Relaxed structures: amorphous SiO2/HfO2 with an oxide layer of 50% Bi and 50% Ti

Each slab has the added oxide between SiO2 below and HfO2 above. Learned potentials melted, quenched and relaxed it. DFT then relaxed only its middle, for up to 12 steps.

A slab (Bi4Hf24O110Si24Ti4), relaxed in r2SCAN:
166
Lattice="10.5 0 0 0 10.5 0 0 0 29" pbc="T T F"
O 9.397 2.346 5.052
O 0.727 4.237 5.085
O 8.346 4.826 5.059
O 1.41 1.772 5.521
Si 9.644 3.925 5.454
O 10.32 10.194 5.543
O 3.377 3.662 5.729
O 6.551 6.678 5.665
Si 10.37 1.303 5.838
Si 1.814 3.294 5.932
O 2.364 9.515 6.046
Si 7.235 5.285 6.175
O 6.019 4.172 6.32
O 4.699 8.564 6.271
Si 0.819 9.331 6.497
O 4.219 6.012 6.59
Si 4.443 4.417 6.713
Si 5.361 7.169 6.657
O 0.429 7.787 6.826
O 9.6 4.135 7.04
Si 3.451 9.07 7.175
O 9.992 1.498 7.419
O 1.483 3.366 7.53
O 7.773 5.666 7.685
O 2.749 7.837 8.012
O 0.869 9.965 7.997
O 4.112 3.984 8.238
Si 0.24 4.218 8.159
Si 1.226 7.245 8.174
O 5.928 7.349 8.185
O 4.053 10.207 8.178
O 0.948 5.666 8.27
Si 10.428 0.563 8.672
Si 6.834 6.159 8.937
O 6.611 0.034 9.308
Si 5.022 0.356 9.343
O 9.157 10.241 9.295
O 5.069 1.996 9.492
O 0.571 7.796 9.499
Si 4.845 3.638 9.618
O 10.065 3.9 9.568
O 6.038 4.832 9.618
O 0.376 1.515 9.936
O 7.747 6.941 10.017
Si 7.941 0.366 10.172
O 8.326 1.962 10.346
Si 9.804 2.631 10.522
O 4.445 10.017 10.617
O 3.857 3.723 10.931
Si 0.858 8.134 11.019
O 1.679 9.54 11.05
Si 8.522 7.136 11.432
O 2.867 1.265 11.527
Si 3.119 10.162 11.51
O 9.836 8.12 11.587
O 1.805 7.021 11.716
O 7.833 10.296 11.682
O 9.038 5.648 11.761
O 10.003 3.202 12.041
Si 3.455 2.675 12.134
O 7.48 7.819 12.472
Si 9.773 4.666 12.795
O 4.813 2.4 12.983
Si 7.641 9.368 13.004
O 3.366 9.519 12.96
O 2.269 2.981 13.22
Si 1.941 6.347 13.179
O 0.722 5.266 13.277
O 3.436 5.735 13.412
O 6.31 9.816 13.855
Bi 1.481 1.113 13.96
O 8.86 4.534 14.104
O 8.859 9.436 14.086
O 1.829 7.477 14.328
O 5.973 5.735 14.371
Si 4.399 5.558 14.726
Bi 4.418 9.579 14.733
O 3.419 0.972 14.834
Ti 4.771 2.49 14.822
O 6.553 3.088 14.87
O 4.048 4.066 15.325
Ti 7.402 5.062 15.379
O 0.944 1.712 15.912
Bi 0.126 3.831 15.921
O 4.023 6.642 15.918
Bi 8.065 8.941 16.034
Ti 2.154 7.536 16.139
O 8.384 6.394 16.233
O 8.227 0.702 16.343
O 5.403 1.338 16.294
Ti 7.233 2.186 16.33
O 1.574 9.3 16.305
O 8.532 3.572 16.504
O 1.196 6.108 16.563
O 6.339 5.065 16.942
Hf 1.541 0.394 17.607
O 9.38 9.264 17.742
O 0.529 3.983 17.949
O 3.46 9.925 17.919
O 3.003 1.848 18.122
Hf 4.837 6.131 18.088
O 2.934 7.323 18.08
O 6.496 7.453 18.058
O 6.848 2.113 18.2
O 6.571 10.069 18.201
O 10.246 1.406 18.325
Hf 7.998 5.993 18.306
Hf 4.87 0.781 18.383
O 10.003 6.651 18.527
Hf 8.433 0.534 18.557
O 3.365 4.792 18.568
Hf 1.422 5.818 18.651
O 1.203 9.629 19.231
O 8.566 4.319 19.337
O 6.082 5.102 19.36
Hf 10.253 3.053 19.634
Hf 10.017 8.372 19.601
Hf 3.09 8.701 19.628
Hf 2.923 3.153 19.692
Hf 6.508 8.666 19.721
Hf 6.807 3.357 19.782
O 4.875 2.251 19.993
O 4.74 7.308 19.986
O 8.396 9.691 20.042
O 4.801 9.917 20.011
O 8.141 7.179 20.087
O 1.396 1.904 20.221
O 8.415 1.927 20.185
O 1.301 4.446 20.151
O 1.394 7.277 20.179
O 3.096 3.122 21.804
O 6.596 3.124 21.805
O 10.09 3.126 21.806
O 3.095 8.373 21.816
O 6.597 8.376 21.817
O 10.088 8.377 21.818
O 3.097 0.595 22.002
O 6.598 0.596 22.005
O 10.097 0.597 22.005
O 3.098 5.848 22.008
O 6.599 5.849 22.009
O 10.098 5.85 22.012
Hf 1.347 1.711 22.287
Hf 4.849 1.71 22.287
Hf 8.347 1.714 22.29
Hf 1.348 6.963 22.301
Hf 4.85 6.962 22.301
Hf 8.347 6.966 22.305
Hf 3.098 4.373 23.39
Hf 6.599 4.373 23.392
Hf 10.098 4.374 23.393
Hf 3.098 9.629 23.396
Hf 6.598 9.628 23.399
Hf 10.097 9.63 23.4
O 1.349 0.276 23.818
O 4.846 0.275 23.819
O 8.348 0.277 23.821
O 1.347 3.08 23.758
O 4.848 3.079 23.759
O 8.346 3.081 23.765
O 1.351 5.521 23.824
O 4.848 5.52 23.823
O 8.349 5.522 23.825
O 1.345 8.334 23.771
O 4.847 8.333 23.773
O 8.345 8.334 23.779

A slab (Bi4Hf24O110Si24Ti4), relaxed in r2SCAN:
166
Lattice="10.5 0 0 0 10.5 0 0 0 29" pbc="T T F"
O 9.19 0.723 5.039
O 6.332 1.3 5.018
O 3.861 0.31 5.182
O 1.359 10.039 5.265
O 3.289 8.157 5.445
O 3.444 5.372 5.598
Si 7.74 1.018 5.793
Si 2.856 9.693 5.827
Si 10.483 0.13 5.91
Si 4.929 1.329 5.872
O 4.402 2.863 5.952
Si 3.821 6.833 6.224
O 5.456 6.79 6.241
Si 3.469 4.04 6.547
O 7.414 4.981 6.511
O 1.947 3.514 6.597
O 8.003 7.577 6.607
O 7.447 10.14 6.574
O 9.841 3.925 6.745
O 0.426 1.409 6.78
O 7.867 2.301 6.779
O 9.927 9.384 6.783
Si 6.879 6.454 6.936
Si 0.567 2.962 7.171
Si 8.284 3.799 7.207
Si 8.409 9.022 7.212
O 5.157 0.792 7.405
O 3.045 9.826 7.458
O 3.082 6.84 7.702
O 3.98 4.497 8.052
O 5.314 8.679 8.226
Si 4.472 10.071 8.231
O 6.716 6.516 8.555
O 0.556 2.949 8.79
O 8.104 3.951 8.799
O 8.279 9.181 8.804
Si 3.504 5.814 8.922
Si 5.798 7.579 9.358
O 2.768 2.069 9.747
O 4.553 6.669 9.845
O 4.193 10.44 9.803
O 2.441 5.284 10.004
Si 1.223 2.346 10.102
Si 8.284 3.817 10.367
Si 8.231 8.769 10.351
O 0.483 0.967 10.626
O 8.814 2.304 10.56
O 6.693 8.236 10.558
Si 3.888 1.311 10.654
O 5.309 2.09 10.692
O 9.323 7.665 10.806
O 9.216 5.022 10.851
O 8.64 10.149 11.09
Si 9.474 1.024 11.237
O 0.994 3.471 11.242
O 6.992 3.903 11.343
Si 1.809 4.88 11.454
Si 9.705 6.332 11.665
O 0.82 6.134 11.793
Si 6.111 2.685 11.962
O 3.301 1.373 12.174
O 7.029 1.522 12.625
O 2.772 4.475 12.676
O 9.576 1.214 12.861
O 5.186 3.24 13.145
O 9.105 6.428 13.142
Bi 0.884 9.515 13.169
Ti 3.433 2.874 13.418
Si 8.151 1.122 13.712
O 2.638 8.702 13.973
Bi 8.782 4.534 14.12
O 7.975 10.11 14.23
O 1.573 0.414 14.572
O 10.249 8.864 14.795
O 8.266 2.145 14.941
O 4.197 0.237 15.003
Si 2.818 9.926 15.044
O 3.22 2.69 15.144
O 7.359 5.344 15.359
Si 8.846 9.4 15.426
O 10.389 4.681 15.517
O 8.131 8.038 15.918
O 5.179 7.403 15.953
O 5.745 2.789 16.147
O 2.447 6.465 16.208
Ti 4.502 1.545 16.313
Bi 0.357 6.649 16.331
Ti 6.896 6.794 16.282
Bi 0.484 2.476 16.501
O 2.615 9.284 16.559
O 9.003 10.442 16.645
O 6.005 0.411 16.866
Hf 7.462 1.952 16.872
Ti 3.686 7.588 16.879
O 9.247 2.656 17.505
O 3.727 1.103 18.032
O 7.008 6.291 18.008
O 1.237 3.431 18.233
O 0.647 0.864 18.256
O 0.781 6.141 18.337
O 4.024 6.306 18.343
O 7.045 3.4 18.365
O 4.168 8.862 18.443
O 0.548 8.838 18.531
O 4.076 3.77 18.589
O 7.584 8.913 18.593
O 7.642 0.897 18.692
Hf 2.264 10.145 18.699
Hf 5.935 10.148 18.771
Hf 9.377 10.171 18.781
Hf 5.765 4.854 18.884
Hf 2.384 4.99 18.888
Hf 0.543 2.365 19.946
Hf 3.982 2.27 20.002
O 9.225 6.438 20.036
Hf 0.44 7.426 20.024
Hf 7.587 7.479 20.033
O 5.602 1.125 20.071
Hf 7.746 2.444 20.06
Hf 4.092 7.583 20.105
O 2.3 1.139 20.167
O 9.484 1.096 20.225
O 5.814 6.349 20.28
O 2.336 6.416 20.328
O 2.429 8.978 20.401
O 9.364 3.59 20.464
O 2.278 3.718 20.503
O 5.878 3.675 20.54
O 5.774 8.906 20.495
O 9.338 8.925 20.482
O 0.58 2.529 22.142
O 4.076 2.53 22.144
O 7.579 2.53 22.143
O 0.58 7.78 22.146
O 4.077 7.779 22.147
O 7.576 7.781 22.147
O 0.577 5.051 22.335
O 4.078 5.052 22.339
O 7.578 5.052 22.337
O 0.577 10.301 22.337
O 4.081 10.304 22.336
O 7.577 10.301 22.34
Hf 2.327 3.934 22.628
Hf 5.827 3.935 22.628
Hf 9.328 3.934 22.627
Hf 2.329 9.184 22.63
Hf 5.826 9.183 22.633
Hf 9.328 9.184 22.631
Hf 0.578 1.268 23.724
Hf 4.079 1.268 23.725
Hf 7.578 1.267 23.726
Hf 0.578 6.517 23.725
Hf 4.077 6.518 23.728
Hf 7.578 6.518 23.726
O 2.326 2.558 24.1
O 5.829 2.552 24.095
O 9.328 2.554 24.096
O 2.328 7.808 24.103
O 5.825 7.803 24.102
O 9.328 7.805 24.1
O 2.329 0.118 24.153
O 5.827 0.112 24.162
O 9.328 0.114 24.158
O 2.325 5.366 24.154
O 5.829 5.362 24.157
O 9.328 5.364 24.155

A slab (Bi4Hf24O110Si24Ti4), relaxed in r2SCAN:
166
Lattice="10.5 0 0 0 10.5 0 0 0 29" pbc="T T F"
O 3.067 4.83 5.118
O 5.625 4.54 5.238
O 4.667 7.1 5.186
O 2.52 8.545 5.313
O 5.421 1.825 5.499
O 1.335 2.779 5.528
Si 4.436 5.567 5.632
O 0.04 7.7 5.648
O 4.965 9.688 5.631
O 0.708 10.421 5.571
O 9.241 5.176 5.759
Si 4.02 8.399 5.923
O 3.071 0.876 6.019
O 7.597 3.036 5.997
Si 1.106 8.886 6.031
Si 1.522 1.25 6.133
Si 5.995 3.208 6.103
Si 2.011 4.146 6.16
Si 4.64 0.647 6.265
Si 10.241 6.297 6.426
O 1.077 5.396 6.614
Si 8.636 4.002 6.728
O 4.352 5.691 7.253
O 9.753 3.099 7.469
O 2.792 3.655 7.513
O 5.402 3.393 7.627
O 3.855 8.33 7.552
O 1.115 1.322 7.679
O 1.316 8.785 7.657
O 5.012 0.699 7.849
O 9.558 6.74 7.845
O 7.817 4.798 7.884
Si 4.153 4.334 8.112
Si 10.461 2.067 8.487
Si 2.661 8.774 8.575
Si 8.626 5.834 8.814
Si 4.348 0.685 9.319
O 9.709 0.906 9.364
O 7.469 6.777 9.382
O 3.136 10.085 9.387
O 2.51 7.464 9.547
O 0.631 3.085 9.595
O 3.926 5.002 9.578
O 3.683 2.075 9.816
O 5.02 7.498 9.771
O 9.254 5.146 10.102
Si 3.733 6.544 10.138
Si 6.526 7.61 10.322
O 5.496 0.437 10.428
O 7.188 9.083 10.356
Si 9.638 0.686 10.994
Si 0.794 3.171 11.209
Si 6.787 10.382 11.221
O 8.05 0.895 11.322
Si 3.745 2.574 11.385
O 2.352 3.403 11.612
O 5.149 3.355 11.559
O 0.065 1.8 11.695
Si 9.055 4.918 11.706
O 3.596 6.495 11.727
O 10.084 9.783 11.72
O 6.349 7.142 11.865
O 0.041 4.351 12.026
O 7.825 3.934 12.081
O 3.66 1.349 12.468
O 8.817 6.313 12.523
O 1.924 8.793 12.529
Bi 4.005 8.951 12.529
O 6.411 10.01 12.756
Ti 6.178 3.754 13.044
Si 0.573 9.456 13.015
Ti 7.28 6.793 13.374
O 0.77 0.339 13.815
Bi 3.143 5.769 13.758
O 4.447 4.153 13.891
O 6.32 2.199 14.035
O 6.733 5.304 14.06
O 4.459 7.499 14.09
O 10.432 8.41 14.097
Bi 7.586 0.504 14.334
Bi 3.984 1.688 14.546
O 3.931 9.979 14.501
O 0.471 2.888 14.568
O 8.006 7.95 14.76
Si 0.555 1.341 15.065
Si 9.593 7.529 15.122
O 9.921 5.96 15.214
O 9.695 0.911 15.842
Ti 4.323 8.627 15.82
O 2.014 1.285 15.867
Hf 0.474 4.347 15.915
O 6.364 10.266 15.907
O 2.281 4.974 15.962
O 3.001 7.545 16.295
O 5.835 7.665 16.41
O 9.473 7.997 16.692
Ti 7.517 8.638 16.798
O 0.222 2.94 17.366
O 4.049 9.804 17.403
O 4.38 1.912 17.549
O 4.365 4.755 17.574
O 7.681 2.065 17.694
O 7.765 4.895 17.686
O 0.772 10.426 17.738
Hf 2.577 0.863 17.806
O 0.609 5.484 17.814
Hf 2.71 6.134 17.781
O 7.941 10.053 17.795
Hf 5.999 5.98 17.858
Hf 6.074 0.83 17.999
Hf 9.484 1.052 17.994
Hf 9.257 6.397 18.248
O 7.449 7.434 18.22
O 4.537 7.056 18.706
O 2.188 7.827 18.834
O 2.352 2.468 19.044
Hf 4.229 3.464 19.158
Hf 7.719 3.502 19.24
Hf 0.662 3.775 19.207
Hf 4.043 8.861 19.291
Hf 0.633 9.099 19.313
O 5.957 2.375 19.448
O 9.518 2.5 19.478
O 9.884 7.631 19.491
O 5.66 10.157 19.542
O 2.532 4.943 19.573
O 6.006 4.94 19.64
O 9.406 4.967 19.706
O 2.534 10.271 19.665
O 9.655 10.436 19.707
O 0.725 3.81 21.349
O 7.722 3.809 21.348
O 0.724 9.06 21.347
O 4.223 9.058 21.348
O 7.724 9.059 21.346
O 4.222 3.808 21.35
O 0.725 1.087 21.542
O 4.225 1.086 21.542
O 7.724 1.086 21.541
O 0.725 6.336 21.542
O 4.224 6.335 21.545
O 7.725 6.335 21.541
Hf 2.473 5.222 21.834
Hf 5.974 5.222 21.833
Hf 9.475 5.223 21.833
Hf 2.474 10.473 21.832
Hf 5.973 10.473 21.831
Hf 9.474 10.474 21.83
Hf 0.725 2.558 22.931
Hf 4.224 2.558 22.933
Hf 7.724 2.558 22.932
Hf 0.725 7.81 22.932
Hf 4.225 7.808 22.933
Hf 7.725 7.809 22.929
O 2.471 3.853 23.308
O 5.974 3.854 23.308
O 9.474 3.852 23.305
O 2.472 9.103 23.306
O 5.975 9.104 23.305
O 9.473 9.102 23.303
O 2.475 1.411 23.356
O 5.974 1.412 23.356
O 9.474 1.411 23.355
O 2.474 6.662 23.358
O 5.976 6.663 23.355
O 9.474 6.662 23.357

A slab (Bi4Hf24O110Si24Ti4), relaxed in r2SCAN:
166
Lattice="10.5 0 0 0 10.5 0 0 0 29" pbc="T T F"
O 4.816 9.271 5.065
O 5.303 1.534 5.191
O 2.946 6.941 5.288
O 7.318 10.379 5.276
O 1.127 8.597 5.379
O 5.71 4.229 5.492
Si 5.718 0.02 5.638
O 1.994 0.681 5.708
O 5.503 6.865 5.773
Si 4.252 7.87 5.78
O 0.053 6.23 5.855
O 3.381 3.003 6.039
O 7.854 5.862 5.99
Si 1.434 7.113 5.974
O 9.991 10.393 5.982
O 0.699 2.908 6.148
Si 5.011 2.874 6.073
Si 1.025 9.971 6.207
Si 8.499 0.38 6.288
O 8.59 2.023 6.265
Si 6.28 5.552 6.279
Si 2.096 2.129 6.464
Si 9.253 5.872 6.823
Si 9.8 2.844 6.995
O 3.852 8.416 7.247
O 5.594 0.103 7.261
O 9.397 4.352 7.362
O 5.571 2.79 7.617
O 1.685 7.072 7.593
O 1.512 9.627 7.737
O 8.112 10.235 7.731
O 6.005 5.307 7.88
O 2.183 1.842 8.069
O 9.069 6.907 8.086
Si 2.499 8.381 8.129
O 10.091 1.973 8.332
Si 6.66 10.375 8.443
Si 5.738 3.947 8.756
Si 0.984 1.73 9.164
O 6.173 9.014 9.154
O 6.815 0.994 9.591
O 4.454 4.102 9.716
Si 9.045 7.197 9.673
O 2.825 8.33 9.69
O 6.991 3.793 9.813
O 9.899 8.567 9.834
O 0.885 0.331 9.976
O 1.23 2.911 10.228
O 9.749 5.87 10.298
O 7.619 7.419 10.49
Si 6.369 8.478 10.664
Si 10.304 9.874 10.694
O 9.045 0.333 10.996
Si 7.475 0.683 11.042
O 4.238 1.939 11.249
Si 4.292 3.535 11.228
O 4.968 7.833 11.202
Si 3.413 8.426 11.205
Si 7.177 3.663 11.422
O 6.761 9.802 11.585
O 3.47 9.937 11.714
O 7.401 2.1 11.83
Si 1.552 3.273 11.77
O 2.935 4.163 11.848
Si 9.776 5.354 11.836
O 5.674 4.052 12.096
O 8.29 4.656 12.054
O 2.344 7.582 12.142
O 0.357 9.298 12.106
O 0.329 4.205 12.248
O 1.774 1.911 12.632
O 10.256 6.707 12.615
Ti 3.425 1.009 12.712
Si 0.865 7.901 12.788
O 4.365 2.255 13.819
Ti 5.678 3.842 14.303
O 3.179 10.44 14.345
O 0.89 8.204 14.383
O 6.935 2.706 14.657
O 6.555 5.511 14.737
Bi 10.252 0.363 14.901
O 2.827 6.949 15.211
O 10.302 2.399 15.297
O 9.837 5.576 15.273
Ti 2.655 8.899 15.494
Bi 3.476 1.712 15.797
O 4.59 4.041 15.759
Hf 0.892 6.619 15.991
O 8.482 0.125 16.077
Hf 7.983 5.956 16.107
O 1.464 0.026 16.181
Ti 10.197 3.814 16.352
O 1.516 4.689 16.39
Bi 4.567 6.165 16.366
O 5.254 0.832 16.467
O 4.134 8.868 16.511
Bi 7.191 1.831 16.586
O 8.661 7.852 16.643
O 8.43 4.062 16.678
O 1.512 8.272 16.947
O 6.706 5.925 17.674
O 0.036 6.063 17.956
Hf 8.686 9.362 17.998
O 10.112 0.476 18.076
O 3.217 0.671 18.091
O 0.169 3.211 18.119
O 3.247 5.892 18.082
Hf 4.816 9.755 18.241
Hf 1.445 9.93 18.276
O 6.848 10.353 18.318
Hf 1.586 4.695 18.474
O 5.303 7.917 19.028
O 10.482 8.708 19.025
O 5.239 2.542 19.232
O 2.98 8.836 19.154
O 8.273 2.642 19.322
O 8.16 7.952 19.377
Hf 10.031 1.73 19.618
O 2.34 3.326 19.62
Hf 6.768 6.488 19.577
Hf 10.008 6.918 19.72
Hf 6.811 1.431 19.783
Hf 3.477 1.779 19.774
Hf 3.522 7.018 19.755
O 1.458 0.611 20.088
O 1.515 6.001 20.129
O 4.97 0.19 20.204
O 8.616 0.307 20.248
O 8.531 5.584 20.218
O 5.012 5.685 20.271
O 3.281 1.597 21.843
O 6.777 1.593 21.845
O 10.282 1.592 21.849
O 3.283 6.846 21.851
O 6.779 6.843 21.854
O 10.278 6.842 21.853
O 3.276 4.32 22.046
O 6.777 4.319 22.045
O 10.282 4.316 22.044
O 3.277 9.571 22.048
O 6.78 9.565 22.044
O 10.278 9.567 22.04
Hf 1.528 0.183 22.33
Hf 5.03 0.18 22.331
Hf 8.528 0.182 22.33
Hf 1.529 5.431 22.338
Hf 5.028 5.433 22.338
Hf 8.531 5.432 22.336
Hf 3.278 2.844 23.43
Hf 6.777 2.845 23.428
Hf 10.279 2.846 23.431
Hf 3.278 8.097 23.435
Hf 6.78 8.094 23.435
Hf 10.279 8.099 23.433
O 1.536 1.55 23.803
O 5.03 1.55 23.803
O 8.522 1.554 23.8
O 1.535 6.803 23.807
O 5.029 6.8 23.813
O 8.531 6.802 23.809
O 1.527 3.99 23.863
O 5.025 3.991 23.859
O 8.53 3.993 23.856
O 1.524 9.244 23.857
O 5.03 9.24 23.857
O 8.53 9.244 23.857

A slab (Bi4Hf24O110Si24Ti4), relaxed in r2SCAN:
166
Lattice="10.5 0 0 0 10.5 0 0 0 29" pbc="T T F"
O 3.835 1.949 5.13
O 5.42 7.312 5.129
O 4.566 9.791 5.212
O 7.179 9.641 5.291
O 4.214 4.76 5.377
O 2.009 0.063 5.564
O 0.617 8.298 5.621
O 9.753 10.49 5.622
O 2.869 7.014 5.668
Si 5.799 8.831 5.695
Si 3.579 0.453 5.773
O 0.619 5.64 5.756
Si 4.319 6.324 5.872
O 7.817 1.751 5.98
Si 3.627 3.347 5.976
Si 8.202 0.136 6.102
Si 0.658 9.84 6.118
O 2.006 3.444 6.154
Si 1.352 7.005 6.217
O 9.778 3.491 6.264
Si 0.667 4.243 6.586
Si 8.435 2.931 6.964
O 5.976 8.555 7.288
O 3.978 0.544 7.351
O 4.425 3.103 7.372
O 7.401 4.099 7.487
O 4.625 6.351 7.475
O 0.725 9.852 7.727
O 8.092 10.269 7.697
O 1.272 7.04 7.85
Si 4.677 1.736 8.21
O 0.771 4.534 8.185
O 8.822 2.155 8.331
Si 5.634 7.336 8.301
O 6.238 1.427 8.534
Si 7.788 0.97 8.745
O 6.863 6.361 8.751
Si 7.076 4.758 8.941
Si 1.179 5.87 9.013
Si 0.804 9.411 9.278
O 4.915 8.061 9.547
O 10.015 8.404 9.494
O 3.809 1.784 9.556
O 5.732 4.068 9.556
O 2.328 8.881 9.634
O 2.545 5.776 9.864
O 8.223 4.586 10.133
O 0.117 6.11 10.222
O 8.018 0.569 10.252
Si 3.729 8.691 10.457
O 0.52 10.461 10.502
Si 9.888 7.437 10.794
Si 4.088 1.29 11.056
Si 5.344 3.958 11.133
O 4.243 10.147 11.066
O 8.454 6.888 11.343
Si 2.987 5.948 11.433
O 5.302 2.35 11.553
O 3.999 4.686 11.582
Si 7.976 5.35 11.598
O 3.505 7.507 11.583
O 0.145 2.361 11.844
O 2.838 1.738 11.927
Bi 8.563 1.787 11.895
O 6.428 4.931 11.857
O 0.13 8.297 11.986
Si 0.084 9.941 12.009
Si 1.402 1.8 12.649
O 9.145 10.402 12.557
O 1.978 5.665 12.675
O 1.166 0.181 13.027
O 8.581 4.891 13.051
O 1.774 2.823 13.877
O 7.637 2.709 14.074
Ti 1.694 4.672 14.214
Si 7.663 4.33 14.345
O 4.998 0.47 14.616
O 6.251 4.998 14.604
O 0.224 5.423 14.884
O 10.125 1.597 15
Bi 3.947 2.213 15.106
Bi 5.004 6.643 15.268
Ti 8.663 2.247 15.632
O 2.799 4.692 15.609
Bi 0.631 10.217 15.654
O 8.395 4.24 15.816
O 1.625 7.96 15.813
O 6.599 8.035 15.787
O 9.435 7.899 15.913
O 2.491 0.968 15.994
Hf 5.85 9.938 16.032
O 7.591 0.823 16.106
Ti 0.295 6.722 16.166
O 4.061 8.589 16.231
O 4.268 6.159 17.314
Hf 8.143 7.817 17.437
Ti 2.912 8.03 17.443
O 4.779 0.13 17.544
O 9.325 2.598 17.549
O 4.11 2.804 17.452
O 9.558 5.998 17.541
O 9.868 10.285 17.461
O 1.58 6.303 17.682
O 6.974 6.187 17.76
O 6.89 2.733 17.91
O 1.622 2.82 17.868
Hf 2.815 4.537 17.87
O 7.096 9.598 17.893
O 1.966 9.671 17.873
Hf 8.082 4.43 18.011
Hf 2.876 1.109 18.081
Hf 8.109 0.944 18.209
O 4.16 8.124 18.97
O 9.453 8.091 19.014
Hf 5.446 6.322 19.179
Hf 0.147 2.731 19.267
Hf 5.367 2.79 19.251
O 4.205 4.561 19.336
Hf 0.216 6.296 19.292
Hf 0.287 9.708 19.251
Hf 5.459 9.735 19.301
O 9.453 4.43 19.468
O 9.484 1.008 19.646
O 4.167 1.144 19.646
O 1.487 0.999 19.67
O 6.716 0.966 19.733
O 1.498 4.592 19.666
O 6.711 4.562 19.686
O 1.371 7.969 19.783
O 6.583 7.971 19.77
O 0.299 2.761 21.388
O 5.545 2.776 21.387
O 0.303 6.264 21.389
O 5.548 6.266 21.387
O 0.296 9.77 21.382
O 5.546 9.764 21.379
O 2.824 2.77 21.586
O 8.073 2.77 21.581
O 2.826 6.268 21.582
O 8.078 6.264 21.576
O 2.823 9.769 21.575
O 8.07 9.766 21.586
Hf 1.708 1.018 21.868
Hf 6.961 1.018 21.868
Hf 1.71 4.519 21.874
Hf 6.957 4.519 21.871
Hf 1.711 8.019 21.866
Hf 6.96 8.013 21.868
Hf 4.294 2.77 22.972
Hf 9.544 2.765 22.97
Hf 4.296 6.269 22.972
Hf 9.544 6.264 22.969
Hf 4.294 9.768 22.963
Hf 9.547 9.765 22.967
O 0.338 1.013 23.342
O 5.587 1.02 23.335
O 0.337 4.514 23.344
O 5.588 4.521 23.346
O 0.338 8.02 23.336
O 5.588 8.019 23.339
O 3.147 1.017 23.394
O 8.398 1.019 23.395
O 3.147 4.522 23.403
O 8.396 4.519 23.398
O 3.147 8.022 23.393
O 8.398 8.011 23.395
